Relaxed surfaces of LaRu2C2 (Fddd)

Miller indices refer to the conventional cell with roughly a = 6.1 Å, b = 9.2 Å, c = 9.9 Å. A slab's termination, or an adsorbate's site, needn't be the most stable one. Unless it was free, the lattice is the bulk crystal's, which may come from another functional.

A (111) slab with H added as an adsorbate (C8HLa4Ru8), relaxed in RPBE with the first 11 atoms held:
21
Lattice="5.5906 0 0 -1.8188 5.5886 0 0 0 23.7381" pbc="T T F"
La 4.346 1.339 6.554
C 2.868 3.46 7.072
Ru 1.493 2.077 7.34
C 1.936 0.304 8.015
Ru -1.262 4.305 8.178
Ru 1.538 4.523 8.298
C 0.053 2.824 8.561
Ru 0.389 1.05 9.55
C 2.95 4.977 9.681
La 3.227 2.088 10.082
La 0.41 4.179 11.156
C 0.71 1.289 11.548
Ru 3.216 5.226 11.714
C 3.619 3.469 12.694
Ru 2.149 1.757 12.925
Ru -0.639 2.006 13.042
C 3.577 0.356 13.121
Ru 2.148 4.205 13.987
C 0.811 2.73 14.191
La -0.612 5.013 14.694
H 1.926 4.883 15.547

A (111) slab with H added as an adsorbate (C8HLa4Ru8), relaxed in RPBE with the first 11 atoms held:
21
Lattice="5.5906 0 0 -1.8188 5.5886 0 0 0 23.7381" pbc="T T F"
La 4.346 1.339 6.554
C 2.868 3.46 7.072
Ru 1.493 2.077 7.34
C 1.936 0.304 8.015
Ru -1.262 4.305 8.178
Ru 1.538 4.523 8.298
C 0.053 2.824 8.561
Ru 0.389 1.05 9.55
C 2.95 4.977 9.681
La 3.227 2.088 10.082
La 0.41 4.179 11.156
C 0.664 1.314 11.57
Ru 3.276 5.212 11.67
C 3.573 3.429 12.676
Ru 2.064 1.668 12.981
Ru 4.865 1.944 13.068
C 3.51 0.348 13.198
Ru 2.142 4.154 13.861
C 0.761 2.663 14.394
La -0.818 4.879 14.703
H 0.606 2.241 15.425

A (111) slab with OH added as an adsorbate (C8HLa4ORu8), relaxed in RPBE with the first 11 atoms held:
22
Lattice="5.5906 0 0 -1.8188 5.5886 0 0 0 23.7381" pbc="T T F"
La 4.346 1.339 6.554
C 2.868 3.46 7.072
Ru 1.493 2.077 7.34
C 1.936 0.304 8.015
Ru -1.262 4.305 8.178
Ru 1.538 4.523 8.298
C 0.053 2.824 8.561
Ru 0.389 1.05 9.55
C 2.95 4.977 9.681
La 3.227 2.088 10.082
La 0.41 4.179 11.156
C 0.698 1.28 11.549
Ru 3.268 5.207 11.678
C 3.569 3.415 12.659
Ru 2.144 1.743 12.897
Ru 4.923 1.962 13.054
C 3.513 0.36 13.216
Ru 2.138 4.185 13.854
C 0.791 2.826 14.104
La -0.716 4.965 15.094
O -0.787 5.156 17.2
H -0.8 5.261 18.16

A (111) slab with OH added as an adsorbate (C8HLa4ORu8), relaxed in RPBE with the first 11 atoms held:
22
Lattice="5.5906 0 0 -1.8188 5.5886 0 0 0 23.7381" pbc="T T F"
La 4.346 1.339 6.554
C 2.868 3.46 7.072
Ru 1.493 2.077 7.34
C 1.936 0.304 8.015
Ru -1.262 4.305 8.178
Ru 1.538 4.523 8.298
C 0.053 2.824 8.561
Ru 0.389 1.05 9.55
C 2.95 4.977 9.681
La 3.227 2.088 10.082
La 0.41 4.179 11.156
C 0.701 1.305 11.545
Ru 3.217 5.246 11.704
C 3.572 3.475 12.7
Ru 2.129 1.779 12.927
C 3.558 0.366 13.041
Ru 4.934 2.013 13.056
Ru 2.136 4.231 13.944
C 0.797 2.722 14.212
La -0.589 5.001 14.809
H 3.626 0.545 15.825
O 1.527 5.202 15.914
